Relaxed crystal structures

FeHfNS2 (I4/mmm), relaxed in r2SCAN+rVV10:
{"group": "I4/mmm", "cell": {"a": 3.159, "c": 31.161}, "sites": [["Fe", "4e", 0, 0, 0.1494], ["Hf", "4e", 0, 0, 0.2899], ["N", "4e", 0, 0, 0.2177], ["S", "4e", 0, 0, 0.0302], ["S", "4e", 0, 0, 0.3747]]}

FeHfNS2 (P-3m1), relaxed in r2SCAN+rVV10:
{"group": "P-3m1", "cell": {"a": 3.597, "c": 15.426}, "sites": [["Hf", "2d", "1/3", "2/3", 0.0848], ["N", "2d", "1/3", "2/3", 0.9442], ["S", "2c", 0, 0, 0.2022], ["Fe", "2c", 0, 0, 0.3433], ["S", "2d", "1/3", "2/3", 0.4016]]}

FeHfNS2 (P3m1), relaxed in r2SCAN+rVV10:
{"group": "P3m1", "cell": {"a": 7.098, "c": 15.027}, "sites": [["Hf", "1b", "1/3", "2/3", 0.088], ["Hf", "3d", 0.8353, 0.1647, 0.0957], ["Hf", "1c", "2/3", "1/3", 0.9212], ["Hf", "3d", 0.1661, 0.8339, 0.916], ["N", "1b", "1/3", "2/3", 0.9495], ["N", "3d", 0.833, 0.167, 0.9515], ["N", "1c", "2/3", "1/3", 0.0696], ["N", "3d", 0.1669, 0.8331, 0.0648], ["S", "1a", 0, 0, 0.2177], ["S", "3d", 0.4966, 0.5034, 0.2248], ["S", "1c", "2/3", "1/3", 0.4226], ["S", "3d", 0.174, 0.826, 0.4151], ["S", "1b", "1/3", "2/3", 0.5949], ["S", "3d", 0.83, 0.17, 0.5983], ["S", "1a", 0, 0, 0.7967], ["S", "3d", 0.5014, 0.4986, 0.7954], ["Fe", "1a", 0, 0, 0.3659], ["Fe", "1c", "2/3", "1/3", 0.2774], ["Fe", "1b", "1/3", "2/3", 0.3202], ["Fe", "3d", 0.5041, 0.4959, 0.5151], ["Fe", "1a", 0, 0, 0.6469], ["Fe", "1b", "1/3", "2/3", 0.7436]]}

FeHfNS2 (P3m1), relaxed in r2SCAN+rVV10:
{"group": "P3m1", "cell": {"a": 3.481, "c": 8.275}, "sites": [["S", "1a", 0, 0, 0], ["Hf", "1b", "1/3", "2/3", 0.1898], ["N", "1c", "2/3", "1/3", 0.2992], ["Fe", "1c", "2/3", "1/3", 0.5251], ["S", "1b", "1/3", "2/3", 0.6453]]}

FeHfNS2 (P-3m1), relaxed in r2SCAN+rVV10:
{"group": "P-3m1", "cell": {"a": 7.091, "c": 14.833}, "sites": [["Hf", "2d", "2/3", "1/3", 0.092], ["Hf", "6i", 0.1676, 0.8324, 0.0877], ["N", "2d", "1/3", "2/3", 0.0579], ["N", "6i", 0.8345, 0.1655, 0.0584], ["S", "2c", 0, 0, 0.22], ["S", "6i", 0.5058, 0.4942, 0.2161], ["Fe", "6i", 0.8332, 0.1668, 0.3169], ["S", "2d", "2/3", "1/3", 0.4055], ["S", "6i", 0.1624, 0.8376, 0.401], ["Fe", "2d", "1/3", "2/3", 0.4422]]}

FeHfNS2 (P3m1), relaxed in r2SCAN+rVV10:
{"group": "P3m1", "cell": {"a": 7.087, "c": 29.756}, "sites": [["S", "1a", 0, 0, 0], ["S", "3d", 0.4989, 0.5011, 0.0007], ["Fe", "1c", "2/3", "1/3", 0.0266], ["Fe", "1a", 0, 0, 0.0752], ["S", "3d", 0.1705, 0.8295, 0.0996], ["S", "1c", "2/3", "1/3", 0.1017], ["Fe", "3d", 0.4944, 0.5056, 0.1421], ["S", "3d", 0.8269, 0.1731, 0.1915], ["S", "1b", "1/3", "2/3", 0.1903], ["Fe", "1a", 0, 0, 0.2148], ["Fe", "1c", "2/3", "1/3", 0.2383], ["Fe", "1b", "1/3", "2/3", 0.2652], ["S", "3d", 0.5076, 0.4924, 0.2877], ["S", "1a", 0, 0, 0.2894], ["Fe", "3d", 0.8367, 0.1633, 0.3369], ["S", "3d", 0.1622, 0.8378, 0.3793], ["S", "1c", "2/3", "1/3", 0.3799], ["Fe", "1b", "1/3", "2/3", 0.4001], ["Fe", "1c", "2/3", "1/3", 0.4565], ["S", "3d", 0.8374, 0.1626, 0.4774], ["S", "1b", "1/3", "2/3", 0.4755], ["Fe", "3d", 0.1667, 0.8333, 0.5197], ["S", "3d", 0.4941, 0.5059, 0.5696], ["S", "1a", 0, 0, 0.5676], ["Hf", "1b", "1/3", "2/3", 0.6321], ["Hf", "3d", 0.8326, 0.1674, 0.6339], ["N", "1c", "2/3", "1/3", 0.6484], ["N", "3d", 0.1649, 0.8351, 0.6484], ["N", "1b", "1/3", "2/3", 0.7063], ["N", "3d", 0.8328, 0.1672, 0.7067], ["Hf", "1c", "2/3", "1/3", 0.7226], ["Hf", "3d", 0.1669, 0.8331, 0.7219], ["S", "1a", 0, 0, 0.7848], ["S", "3d", 0.4998, 0.5002, 0.785], ["Hf", "1c", "2/3", "1/3", 0.8493], ["Hf", "3d", 0.1662, 0.8338, 0.8491], ["N", "1b", "1/3", "2/3", 0.8638], ["N", "3d", 0.8336, 0.1664, 0.8638], ["N", "1c", "2/3", "1/3", 0.9215], ["N", "3d", 0.1668, 0.8332, 0.922], ["Hf", "1b", "1/3", "2/3", 0.9371], ["Hf", "3d", 0.833, 0.167, 0.9387]]}

FeHfNS2 (C2/m), relaxed in r2SCAN+rVV10:
{"group": "C2/m", "cell": {"a": 18.502, "b": 3.579, "c": 15.135, "beta": 90.51}, "sites": [["Fe", "4i", 0.3406, 0, 0.0103], ["S", "4i", 0.5579, 0, 0.0947], ["S", "4i", 0.2228, 0, 0.0812], ["S", "4i", 0.8857, 0, 0.0917], ["Fe", "4i", 0.0013, 0, 0.1448], ["Fe", "4i", 0.2243, 0, 0.228], ["S", "4i", 0.0004, 0, 0.2931], ["S", "4i", 0.6657, 0, 0.2818], ["S", "4i", 0.3318, 0, 0.2898], ["Hf", "4i", 0.109, 0, 0.4179], ["Hf", "4i", 0.4449, 0, 0.4092], ["Hf", "4i", 0.7781, 0, 0.4126], ["N", "4i", 0.2204, 0, 0.443], ["N", "4i", 0.5558, 0, 0.4449], ["N", "4i", 0.8896, 0, 0.4412]]}

FeHfNS2 (R-3m), relaxed in r2SCAN+rVV10:
{"group": "R-3m", "cell": {"a": 3.579, "c": 41.782}, "sites": [["Hf", "6c", 0, 0, 0.3644], ["N", "6c", 0, 0, 0.6873], ["S", "6c", 0, 0, 0.0767], ["Fe", "6c", 0, 0, 0.7791], ["S", "6c", 0, 0, 0.474]]}

Fe2S3 (Cmc21), relaxed in r2SCAN+rVV10:
{"group": "Cmc2_1", "cell": {"a": 10.771, "b": 6.306, "c": 6.083}, "sites": [["Fe", "8b", 0.1623, 0.1614, 0], ["S", "8b", 0.1662, 0.1802, 0.3769], ["S", "4a", 0, 0.3212, 0.8775]]}

Fe2S3 (R-3c), relaxed in r2SCAN+rVV10:
{"group": "R-3c", "cell": {"a": 5.94, "c": 16.43}, "sites": [["Fe", "12c", 0, 0, 0.351], ["S", "18e", 0.3139, 0, 0.25]]}

FeHfNS2 (P321), relaxed in r2SCAN+rVV10:
{"group": "P321", "cell": {"a": 6.114, "c": 29.1}, "sites": [["S", "3e", 0.3122, 0, 0], ["S", "6g", 0.0207, 0.666, 0.0919], ["S", "6g", 0.9824, 0.3302, 0.1837], ["S", "6g", 0.6831, 0.0104, 0.2785], ["S", "3f", 0.6664, 0, 0.5], ["Fe", "2c", 0, 0, 0.0565], ["Fe", "2d", "1/3", "2/3", 0.0356], ["Fe", "2d", "2/3", "1/3", 0.1272], ["Fe", "2d", "1/3", "2/3", 0.149], ["Fe", "2c", 0, 0, 0.2239], ["Fe", "2d", "2/3", "1/3", 0.2359], ["Hf", "6g", 0.3332, 0.0009, 0.3439], ["N", "2c", 0, 0, 0.3603], ["N", "2d", "1/3", "2/3", 0.359], ["N", "2d", "2/3", "1/3", 0.36], ["N", "6g", 0.3333, -0.0003, 0.4193], ["Hf", "2c", 0, 0, 0.4351], ["Hf", "2d", "1/3", "2/3", 0.4348], ["Hf", "2d", "2/3", "1/3", 0.435]]}

FeHfNS2 (P-1), relaxed in r2SCAN+rVV10:
{"group": "P-1", "cell": {"a": 6.107, "b": 6.108, "c": 14.741, "alpha": 86.05, "beta": 82.06, "gamma": 60}, "sites": [["Fe", "2i", 0.0581, -0.0002, 0.3259], ["Fe", "2i", 0.2696, 0.3336, 0.6912], ["Fe", "2i", 0.3413, 0.3332, 0.4765], ["Hf", "2i", 0.1373, 0.9989, 0.0905], ["Hf", "2i", 0.1976, 0.3331, 0.9106], ["Hf", "2i", 0.4691, 0.3341, 0.0933], ["N", "2i", 0.1487, 0.3335, 0.0598], ["N", "2i", 0.1887, 0.998, 0.9405], ["N", "2i", 0.4802, 0.6645, 0.0594], ["S", "2i", 0.0142, 0.3464, 0.4086], ["S", "2i", 0.0899, 0.6734, 0.2209], ["S", "2i", 0.2339, 0.6701, 0.7791], ["S", "2i", 0.2994, 0.0166, 0.5913], ["S", "2i", 0.3766, 0.6702, 0.4088], ["S", "2i", 0.423, 0.9967, 0.2209]]}
